Relaxed surfaces of AsP3S6 (P21/m)

Miller indices refer to the conventional cell with roughly a = 6.5 Å, b = 10.4 Å, c = 6.6 Å, beta = 91.4°. A slab's termination, or an adsorbate's site, needn't be the most stable one. Unless it was free, the lattice is the bulk crystal's, which may come from another functional.

A (111) slab (6 As, 18 P and 36 S atoms), relaxed in r2SCAN+rVV10:
60
Lattice="9.3845 0 0 -4.7657 11.3266 0 0 0 28.0184" pbc="T T F"
S 1.587 8.283 6.693
S 7.612 0.032 7.397
S 3.044 5.355 7.851
P 2.262 9.43 8.093
As 0.769 5.266 8.193
S 0.732 3.089 8.806
S 6.439 2.638 9.208
S 3.831 8.589 9.205
P 7.036 0.794 9.293
P 3.758 4.642 9.619
P 0.841 10.383 9.559
S 3.055 1.056 10.047
P 2.412 2.866 10.04
S 0.732 6.348 10.166
S 8.587 0.51 10.672
S 6.371 6.448 11.021
P 2.398 5.584 11.192
As 3.679 9.636 11.219
S 1.386 9.583 11.356
S -1.967 9.524 11.764
S 1.975 3.659 11.977
S -1.484 3.605 12.24
As 5.616 3.522 12.408
P -2.429 7.582 12.485
S 3.016 6.771 12.595
S 5.479 1.327 12.995
S -0.833 6.78 13.58
S 1.663 0.763 13.657
P -2.462 10.262 13.705
P -0.906 2.825 14.027
P 5.525 8.502 13.991
P 7.081 1.065 14.314
S 5.452 4.547 14.438
S 2.956 10.564 14.362
S -0.86 10 15.024
S 1.603 4.556 15.423
P 7.048 3.745 15.533
As -0.997 7.805 15.61
S 6.103 7.721 15.778
S 2.644 7.667 16.041
S 6.585 1.802 16.254
S 3.233 1.744 16.663
As 0.94 1.691 16.799
P 2.221 5.743 16.827
S -1.752 4.879 16.997
S -3.968 10.817 17.346
S 3.887 4.979 17.852
P 2.207 8.461 17.978
S 1.563 10.271 17.972
P 0.86 6.684 18.399
P 3.778 0.944 18.459
P -2.417 10.532 18.726
S 0.788 2.737 18.814
S -1.82 8.689 18.81
S 3.887 8.238 19.213
As 3.85 6.061 19.826
P 2.357 1.897 19.925
S 1.575 5.972 20.168
S -2.993 11.295 20.622
S 3.032 3.043 21.325

A (12-1) slab (8 As, 24 P and 48 S atoms), relaxed in r2SCAN+rVV10:
80
Lattice="9.1471 0 0 0.1507 13.9795 0 0 0 32.4202" pbc="T T F"
S 5.978 10.091 6.569
S 3.95 7.54 7.402
As 7.393 11.368 7.802
P 4.714 9.196 7.987
S 3.272 10.637 8.627
S 6.013 12.723 8.958
S 7.716 9.81 9.458
S 0.67 12.659 9.683
P 5.787 9.377 9.969
P 4.735 11.397 9.965
S 1.354 7.163 10.225
S 8.342 4.715 10.878
P 9.09 13.363 11.336
P 7.943 1.407 11.371
As 2.8 8.352 11.509
S 3.956 12.191 11.547
P 9.204 6.272 11.606
S 6.005 0.982 11.837
S 7.801 7.69 12.349
S 7.818 12.02 12.325
S 1.287 0.114 12.674
S 1.449 9.716 12.693
S 3.077 6.721 13.113
P 8.976 1.496 13.388
S 5.264 9.414 13.504
As 6.404 13.372 13.489
P 1.137 6.33 13.609
P 0.159 8.382 13.677
S 5.939 3.948 13.916
S 0.614 3.122 14.093
S 3.864 1.414 14.627
S 7.702 0.58 14.774
P 4.472 10.168 15.104
P 3.468 12.2 15.099
As 7.394 5.135 15.207
P 4.658 3.049 15.3
S 8.536 9.121 15.296
S 1.526 11.81 15.558
S 3.191 4.441 15.981
S 3.177 8.847 16.081
S 5.97 6.515 16.339
S 5.956 10.922 16.439
S 7.621 3.552 16.862
S 0.611 6.241 17.124
P 4.489 12.313 17.12
As 1.753 10.227 17.214
P 5.679 3.163 17.321
P 4.675 5.194 17.316
S 1.294 0.803 17.646
S 5.283 13.948 17.793
S 8.534 12.24 18.327
S 3.208 11.415 18.505
P 8.988 6.981 18.743
P 8.01 9.033 18.811
As 2.743 1.991 18.931
S 3.883 5.949 18.916
P 0.171 13.867 19.032
S 6.07 8.642 19.307
S 7.709 1.269 19.746
S 7.698 5.646 19.727
S 1.33 3.342 20.095
S 1.346 7.673 20.071
S 2.991 0.401 20.584
P 9.091 9.09 20.814
S 5.191 3.172 20.873
As 6.347 7.011 20.911
P 1.204 13.956 21.05
P 0.057 2 21.085
S 0.805 10.647 21.542
S 7.793 8.2 22.195
P 4.412 3.966 22.456
P 3.36 5.985 22.451
S 8.477 2.704 22.737
S 1.431 5.553 22.962
S 3.134 2.639 23.462
S 5.875 4.726 23.793
P 4.433 6.166 24.433
As 1.754 3.995 24.618
S 5.197 7.823 25.018
S 3.169 5.271 25.851

A (011) slab (4 As, 12 P and 24 S atoms), relaxed in r2SCAN+rVV10:
40
Lattice="6.4997 0 0 -0.1692 12.2872 0 0 0 24.8674" pbc="T T F"
S 1.992 6.004 6.837
S 5.181 1.574 6.995
As 0.905 4.017 6.959
S 5.542 4.845 8.024
S 1.677 8.822 8.571
S 1.871 3.045 8.745
P 1.627 6.908 8.693
P 5.231 0.79 8.768
S 3.693 11.46 8.923
P 0.225 11.689 9.392
P 6.382 5.808 9.613
S 2.913 6.048 10.175
S 4.964 2.17 10.323
P 1.549 4.426 10.299
P 5.004 10.615 10.381
S 4.91 8.681 10.464
S 1.304 0.363 10.94
As 6 1.188 12.105
S 1.606 3.609 12.056
S 4.7 11.504 12.248
S 1.631 9.522 12.619
S 4.894 5.13 12.812
As 0.5 7.551 12.762
S 5.196 8.376 13.927
S 1.59 0.058 14.403
S 1.536 6.569 14.544
P 1.327 10.411 14.487
P 4.951 4.313 14.568
S 3.587 2.691 14.692
P 0.117 2.931 15.255
P 6.106 9.337 15.476
S 2.637 9.566 15.944
S 4.628 5.695 16.122
P 1.269 7.949 16.1
P 4.873 1.832 16.174
S 4.653 12.204 16.296
S 0.958 3.894 16.844
As 5.594 4.723 17.908
S 1.318 7.165 17.872
S 4.508 2.735 18.031

A (010) slab (4 As, 12 P and 24 S atoms), relaxed in r2SCAN+rVV10:
40
Lattice="6.6049 0 0 0.1665 6.4975 0 0 0 35.6099" pbc="T T F"
S 0.593 1.595 6.737
S 3.701 1.789 8.007
P 1.648 1.516 8.336
S 3.444 5.389 9.727
As 4.671 0.723 9.757
P 1.617 6.295 9.789
S 0.981 2.862 9.858
P 1.714 1.48 11.298
S 3.777 1.731 11.573
S 6.068 4.919 12.017
S 0.729 1.586 12.964
S 3.006 4.814 13.363
P 5.062 5.035 13.668
P 5.175 0.23 15.149
S 3.382 1.189 15.142
S 5.778 3.666 15.142
As 2.082 5.917 15.133
P 5.051 5.027 16.618
S 2.993 4.799 16.899
S 0.718 1.597 17.337
S 6.054 4.9 18.273
S 3.778 1.699 18.711
P 1.72 1.471 18.992
As 4.69 0.58 20.477
S 0.993 2.832 20.468
S 3.39 5.309 20.468
P 1.597 6.268 20.461
P 1.709 1.462 21.942
S 3.765 1.684 22.247
S 6.042 4.911 22.645
S 0.704 1.578 23.593
S 2.994 4.766 24.037
P 5.057 5.017 24.312
P 5.154 0.202 25.821
S 5.791 3.636 25.752
S 3.328 1.109 25.882
As 2.101 5.774 25.853
P 5.124 4.982 27.274
S 3.07 4.709 27.603
S 6.178 4.903 28.873

A (021) slab (6 As, 18 P and 36 S atoms), relaxed in r2SCAN+rVV10:
60
Lattice="6.4997 0 0 -0.3384 16.7858 0 0 0 30.133" pbc="T T F"
S 4.675 15.728 6.708
P 4.799 15.461 8.597
S 1.863 8.027 9.254
S 3.517 13.92 9.343
P 0.041 14.412 9.592
S 4.834 0.461 9.664
S 1.547 11.273 9.893
As 0.787 6.203 10.051
P 1.482 9.525 10.673
S 0.925 15.874 10.715
S 5.408 7.331 10.756
P 4.884 13.641 10.933
S 5.066 3.896 10.954
As 5.916 0.134 11.617
S 4.839 11.838 11.657
P 6.232 8.797 11.909
S 1.732 5.915 12.077
S 2.76 9.236 12.372
S 4.594 15.067 12.448
P 5.074 3.808 12.894
P 1.397 7.752 13.047
S 1.488 13.297 13.426
S 3.675 2.359 13.576
S 4.797 5.632 13.88
P 0.223 2.716 13.973
As 0.353 11.484 14.22
S 1.294 16.555 14.195
P 1.181 14.754 14.89
S 1.434 7.587 14.978
S 5.04 12.639 15.027
S 1.122 4.146 15.106
P 4.98 2.032 15.243
S 4.727 9.199 15.155
S 4.867 0.23 15.938
As 5.808 5.302 15.913
P 5.938 14.07 16.16
S 1.364 11.154 16.253
S 2.486 14.427 16.557
S 4.673 3.489 16.707
P 4.764 9.034 17.086
P 1.088 12.978 17.239
S 1.567 1.719 17.685
S 3.401 7.55 17.761
S 4.43 10.871 18.056
P -0.07 7.989 18.224
S 1.322 4.948 18.476
As 0.246 16.652 18.516
P 1.277 3.145 19.2
S 1.095 12.89 19.179
S 5.236 0.912 19.418
S 0.754 9.455 19.377
P 4.679 7.261 19.46
As 5.374 10.583 20.082
S 4.614 5.512 20.24
P 6.12 2.374 20.541
S 1.327 16.324 20.469
S 2.644 2.866 20.79
S 4.298 8.759 20.879
P 1.362 1.325 21.536
S 1.487 1.057 23.425

A (11-1) slab (6 As, 18 P and 36 S atoms), relaxed in r2SCAN+rVV10:
60
Lattice="9.1471 0 0 4.6489 11.375 0 0 0 28.8109" pbc="T T F"
S 10.522 6.996 6.619
As 11.96 8.536 7.464
S 8.391 4.843 8.019
P 9.216 6.568 8.202
S 10.59 10.188 8.157
S 7.804 8.142 8.416
S 5.209 10.243 8.891
S 3.078 7.502 9.499
P 9.283 9.221 9.49
P 7.953 1.964 9.633
P 10.283 7.272 10.083
P 8.958 0.039 10.24
S 6.018 1.709 10.211
S 8.506 10.421 10.797
S 5.947 5.139 11.194
S 1.3 1.158 11.279
P 8.982 2.687 11.516
S 12.337 10.442 11.595
S 9.765 4.456 11.66
As 7.399 6.679 12.042
As 6.267 0.713 12.274
S 3.862 2.972 12.68
S 5.968 8.345 12.661
P 4.659 4.736 12.789
S 3.192 6.272 12.977
S 7.713 2.25 13.122
S 9.78 8.319 13.517
P 4.671 7.412 14.012
P 3.323 0.08 14.141
S 7.617 5.712 14.116
P 5.673 5.49 14.67
S 6.028 11.233 14.695
P 8.975 9.533 14.799
S 3.865 8.626 15.294
S 10.431 3.32 15.689
S 10.453 10.672 15.834
P 4.337 0.834 16.022
S 5.134 2.598 16.131
S 7.678 8.6 16.15
As 2.73 4.857 16.536
As 6.246 10.265 16.769
S 8.379 1.114 17.151
S 10.455 6.503 17.216
P 9.161 2.883 17.295
S 7.696 4.412 17.532
S 3.049 0.431 17.617
S 5.139 6.524 18.014
S 2.978 3.861 18.6
P 9.186 5.53 18.571
P 12.51 9.673 18.728
P 10.191 3.606 19.178
P 4.362 7.724 19.321
S 10.567 9.443 19.312
S 8.436 6.702 19.92
S 5.842 8.803 20.395
P 4.429 10.377 20.609
S 3.056 6.757 20.654
S 0.605 0.727 20.792
As 10.832 8.408 21.347
S 12.27 9.949 22.192

A (110) slab (4 As, 12 P and 24 S atoms), relaxed in r2SCAN+rVV10:
40
Lattice="6.6049 0 0 0.1665 12.231 0 0 0 28.1154" pbc="T T F"
S 0.727 8.082 6.779
S 3.849 9.232 7.269
S 1.196 11.421 7.269
P 1.795 9.407 7.662
As 4.821 10.182 9.079
S 3.782 0.032 9.178
P 1.879 11.928 9.206
S 0.732 1.206 9.927
P 1.593 9.766 9.885
S 3.415 9.223 10.631
S 3.413 2.812 11.558
S 6.083 10.919 12.242
P 5.192 2.303 12.396
S 0.727 4.928 12.396
P 4.892 0.136 13.015
As 1.916 1.855 13.019
S 2.998 12.003 12.995
S 1.068 8.161 13.127
S 3.806 6.035 13.196
P 1.737 6.179 13.481
P 4.868 2.6 14.634
S 2.799 2.745 14.92
S 5.537 0.619 14.988
As 4.689 6.924 15.096
P 1.713 8.643 15.1
S 3.774 9.008 15.12
S 5.878 3.851 15.719
P 1.413 6.476 15.719
S 0.689 10.092 15.874
S 3.191 5.967 16.557
S 3.357 11.787 17.485
S 5.873 7.573 18.189
P 5.178 11.244 18.23
S 2.823 8.747 18.938
P 4.893 9.082 18.909
As 1.95 10.829 19.036
P 4.976 11.603 20.453
S 5.576 9.59 20.847
S 2.922 11.779 20.846
S 5.878 0.697 21.337

A (12-1) slab (8 As, 24 P and 48 S atoms), relaxed in r2SCAN+rVV10:
80
Lattice="9.1471 0 0 0.1507 13.9795 0 0 0 29.5244" pbc="T T F"
S 5.291 1.501 6.636
S 5.956 10.361 6.914
S 3.843 7.859 7.579
P 3.494 4.386 8.088
P 4.521 2.36 8.168
As 7.409 11.544 8.184
P 4.681 9.43 8.296
S 1.552 3.974 8.568
S 3.284 10.857 9.032
S 3.213 1.086 9.209
S 6.076 12.874 9.421
S 5.969 3.196 9.498
S 7.716 9.904 9.77
P 4.497 4.598 10.116
S 0.695 12.751 10.119
As 1.814 2.479 10.309
P 5.786 9.488 10.288
P 4.781 11.526 10.376
S 1.448 7.095 10.627
S 5.246 6.265 10.766
S 8.516 4.58 11.36
S 3.216 3.741 11.543
P 9.094 13.374 11.797
P 7.934 1.402 11.862
As 2.895 8.293 11.916
P 0.159 6.221 12.018
S 4.01 12.244 12.005
S 6 0.965 12.318
S 7.841 7.622 12.682
S 7.839 12.003 12.759
S 1.474 9.681 13.04
S 1.293 0.1 13.148
S 3.119 6.724 13.582
P 8.978 1.482 13.87
S 5.278 9.389 13.897
As 6.418 13.341 13.943
P 1.174 6.341 14.04
P 0.172 8.372 14.028
S 5.932 3.983 14.274
S 0.636 3.112 14.54
S 3.862 1.42 14.984
S 7.713 0.549 15.25
P 4.477 10.139 15.496
P 3.475 12.171 15.485
As 7.379 5.171 15.581
S 8.518 9.122 15.628
P 4.668 3.05 15.655
S 1.53 11.787 15.942
S 3.206 4.433 16.376
S 3.175 8.831 16.484
S 5.957 6.509 16.765
S 5.955 10.889 16.842
S 7.645 3.567 17.207
S 0.639 6.267 17.52
P 4.49 12.291 17.506
As 1.754 10.219 17.608
P 5.712 3.13 17.662
P 4.702 5.138 17.727
S 1.283 0.792 17.981
S 5.28 13.931 18.165
S 8.55 12.246 18.758
S 3.201 11.416 18.897
P 9.015 6.985 19.148
As 2.684 2.053 19.215
P 8.01 9.024 19.237
S 3.954 5.76 19.405
P 0.152 13.913 19.408
S 6.08 8.608 19.754
S 7.676 1.336 20.026
S 7.72 5.638 20.104
S 1.285 3.446 20.315
S 1.365 7.655 20.493
S 2.946 0.558 20.957
P 9.115 9.082 21.228
As 6.387 6.967 21.341
P 1.004 0.147 21.437
P 9.124 2.172 21.357
S 0.806 10.653 21.945
S 7.84 8.15 22.61
S 8.354 3.031 22.888

A (101) slab (6 As, 18 P and 36 S atoms), relaxed in r2SCAN+rVV10:
60
Lattice="9.3845 0 0 0 10.3624 0 0 0 29.2033" pbc="T T F"
S 7.558 2.591 6.743
As 5.318 2.591 7.321
P 8.46 2.591 8.579
S 3.131 7.772 8.577
S 5.438 0.811 8.675
S 5.438 4.37 8.675
S 1.886 0.511 9.117
S 1.886 4.67 9.117
P 7.207 1.107 9.774
P 7.207 4.074 9.774
P 2.498 6.3 9.978
P 2.498 9.244 9.978
S 7.877 5.743 10.449
S 7.877 9.801 10.449
P 1.038 7.772 10.883
S 6.858 2.591 11.264
S 4.012 5.993 11.393
S 4.012 9.551 11.393
S 3.325 2.591 11.49
As 1.041 2.591 11.653
As 3.813 7.772 12.796
S 1.52 7.772 12.863
S 0.87 0.833 13.092
S 0.87 4.348 13.092
S 7.55 7.772 13.314
P 3.885 2.591 13.445
S 6.459 0.527 13.965
S 6.459 4.655 13.965
P 2.46 1.124 14.42
P 2.46 4.058 14.42
P 7.072 6.305 14.783
P 7.072 9.239 14.783
S 3.072 5.708 15.239
S 3.072 9.836 15.239
P 5.647 7.772 15.758
S 1.981 2.591 15.89
S 8.662 6.014 16.111
S 8.662 9.529 16.111
S 8.011 2.591 16.34
As 5.718 2.591 16.407
As 8.49 7.772 17.551
S 6.206 7.772 17.713
S 5.519 0.812 17.81
S 5.519 4.369 17.81
S 2.673 7.772 17.939
P 8.494 2.591 18.321
S 1.655 0.562 18.755
S 1.655 4.619 18.755
P 7.034 1.118 19.225
P 7.034 4.063 19.225
P 2.324 6.289 19.43
P 2.324 9.255 19.43
S 7.645 5.692 20.086
S 7.645 9.852 20.086
S 4.093 5.992 20.528
S 4.093 9.552 20.528
S 6.401 2.591 20.626
P 1.071 7.772 20.624
As 4.214 7.772 21.883
S 1.973 7.772 22.46
